Relaxed surfaces of Y6GaSe5 (C2/m)

Miller indices refer to the conventional cell with roughly a = 7.1 Å, b = 12.3 Å, c = 7.1 Å, beta = 109.4°. A slab's termination, or an adsorbate's site, needn't be the most stable one. Unless it was free, the lattice is the bulk crystal's, which may come from another functional.

A (131) slab (4 Ga, 20 Se and 24 Y atoms), relaxed in r2SCAN:
48
Lattice="9.1744 0 0 3.6625 11.0086 0 0 0 24.1926" pbc="T T F"
Se 3.624 1.822 7.648
Ga 7.323 3.684 7.595
Se 1.847 5.51 7.617
Se 5.506 7.378 7.618
Se 9.124 9.193 7.622
Se 3.678 11.007 7.609
Y 6.442 1.009 7.912
Y 9.994 2.799 7.901
Y 4.65 4.571 7.918
Y 8.226 6.348 7.944
Y 11.905 8.264 7.963
Y 6.394 10.104 7.978
Y 7.325 3.676 10.499
Y 11.017 5.589 10.634
Y 5.408 7.372 10.631
Y 9.233 9.16 10.635
Y 12.81 10.944 10.633
Se 6.415 0.926 10.687
Y 3.676 1.843 10.679
Se 0.919 2.759 10.673
Se 4.573 4.591 10.695
Ga 11.909 8.265 10.68
Se 6.45 10.093 10.704
Se 8.205 6.44 10.757
Se 7.378 3.662 13.436
Se 9.133 0.008 13.489
Ga 3.674 1.836 13.512
Se 1.835 5.51 13.497
Se 5.49 7.342 13.52
Y 11.907 8.258 13.514
Se 9.168 9.175 13.506
Y 6.35 0.941 13.557
Y 1.001 2.729 13.562
Y 4.566 4.512 13.558
Y 6.435 10.166 13.56
Y 8.258 6.425 13.694
Y 3.678 1.837 16.23
Y 7.357 3.753 16.248
Y 3.677 11.005 16.214
Y 10.933 5.53 16.274
Y 5.589 7.302 16.291
Y 9.141 9.092 16.281
Se 2.785 8.279 16.545
Se 6.459 0.908 16.57
Se 10.077 2.723 16.574
Se 4.561 4.591 16.576
Ga 8.26 6.417 16.598
Se 6.393 10.102 16.583

A (10-1) slab (4 Ga, 20 Se and 24 Y atoms), relaxed in r2SCAN:
48
Lattice="8.2101 0 0 0 12.307 0 0 0 24.1818" pbc="T T F"
Se 2.079 2.021 7.605
Se 6.13 2.058 7.589
Ga 2.043 6.154 7.595
Se 6.13 10.249 7.589
Se 2.079 10.286 7.605
Se 6.166 6.154 7.675
Y 0.061 4.148 7.913
Y 4.041 4.174 7.899
Y 4.041 8.133 7.899
Y 0.061 8.159 7.913
Y 4.108 0 8.015
Y 8.209 0 7.959
Y 2.061 6.154 10.506
Y 1.994 1.99 10.612
Y 6.215 1.988 10.614
Y 1.994 10.317 10.612
Y 6.215 10.319 10.614
Ga 0 0 10.68
Se 4.112 4.05 10.675
Se 8.204 4.112 10.69
Y 6.15 6.154 10.681
Se 8.204 8.195 10.69
Se 4.112 8.257 10.675
Se 4.104 0 10.786
Se 2.052 6.154 13.395
Y 0.006 0 13.501
Se 6.162 2.042 13.492
Se 2.044 2.103 13.506
Ga 6.156 6.154 13.502
Se 2.044 10.204 13.506
Se 6.162 10.265 13.492
Y 4.161 4.163 13.57
Y 8.151 4.166 13.567
Y 4.161 8.144 13.57
Y 8.151 8.142 13.567
Y 4.095 0 13.676
Y 2.048 6.154 16.167
Y 6.157 6.154 16.223
Y 2.114 1.98 16.283
Y 6.095 2.006 16.269
Y 2.114 10.327 16.283
Y 6.095 10.301 16.269
Se 8.2 0 16.507
Ga 4.112 0 16.587
Se 0.026 4.095 16.592
Se 4.077 4.132 16.577
Se 0.026 8.212 16.592
Se 4.077 8.175 16.577

A (11-1) slab (2 Ga, 10 Se and 12 Y atoms), relaxed in r2SCAN:
24
Lattice="7.1063 0 0 2.3737 7.8595 0 0 0 25.6314" pbc="T T F"
Y 7.408 4.19 7.92
Se 1.364 1.734 8.39
Se 2.478 5.701 8.385
Y 3.573 3.241 9.528
Y 4.72 7.109 9.496
Ga 5.93 4.646 10.133
Se 4.731 0.705 10.185
Y 7.076 2.177 11.003
Y 8.255 6.052 11.015
Se 2.354 3.575 12.01
Se 3.514 7.513 11.964
Y 4.779 4.984 12.762
Y 3.514 1.079 12.869
Se 5.939 2.489 13.621
Se 7.152 6.41 13.667
Y 0.037 0.011 14.616
Y 1.217 3.886 14.628
Se 3.562 5.358 15.446
Ga 2.363 1.417 15.499
Y 4.72 2.822 16.103
Y 5.947 6.813 16.136
Se 5.815 0.362 17.246
Se 6.929 4.329 17.242
Y 0.885 1.873 17.711
